Relaxed structures: P4/nmm BiOI(001) on P4/nmm Bi2OS2(001)

1 cell of BiOI(001) on 1 of Bi2OS2(001), with [010] along [100]; the film is strained by −1.1% and −1.1% in the plane and +2.7% along its normal. The learned potential PET-MAD placed the film on the substrate, for up to three pairs of terminations. DFT then relaxed up to 6 Å on each side of the interface, with the rest of the substrate held and the rest of the film rigid, and the same atoms of each slab alone.

The interface (12 Bi, 4 I, 8 O and 8 S atoms), relaxed in r2SCAN+rVV10:
32
Lattice="3.9508 0 0 0 3.9508 0 0 0 57.6" pbc="T T F"
S 0.004 1.98 6.897
Bi 1.967 0.002 7.241
S 1.976 0.002 9.726
Bi 0 1.975 11.061
O 0 0 12.316
O 1.975 1.975 12.316
Bi 1.975 0 13.571
S 0 1.975 14.922
Bi 0 1.975 17.426
S 1.975 0 17.787
S 0 1.975 20.765
Bi 1.975 0 21.126
S 1.975 0 23.63
Bi 0 1.975 24.981
O 0 0 26.236
O 1.975 1.975 26.236
Bi 1.975 0 27.491
S 0 1.976 28.829
Bi 0 1.976 31.32
S 2.01 3.928 31.736
I 0.068 1.934 35.023
Bi 2.044 3.908 36.882
O 2.042 1.933 38.113
O 0.068 3.909 38.113
Bi 0.067 1.933 39.346
I 2.042 3.909 41.218
I 0.067 1.932 44.483
Bi 2.043 3.909 46.354
O 2.042 1.932 47.589
O 0.067 3.907 47.591
Bi 0.063 1.93 48.825
I 2.045 3.908 50.701

The strained slab of P4/nmm BiOI(001) alone (4 Bi, 4 I and 4 O atoms), relaxed in r2SCAN+rVV10:
12
Lattice="3.9508 0 0 0 3.9508 0 0 0 28.8" pbc="T T F"
I 0.069 1.934 6.548
Bi 2.041 3.909 8.426
O 2.044 1.934 9.661
O 0.069 3.908 9.662
Bi 0.069 1.934 10.897
I 2.044 3.91 12.768
I 0.068 1.934 16.034
Bi 2.044 3.91 17.904
O 2.043 1.933 19.14
O 0.069 3.908 19.142
Bi 0.065 1.932 20.376
I 2.046 3.909 22.252
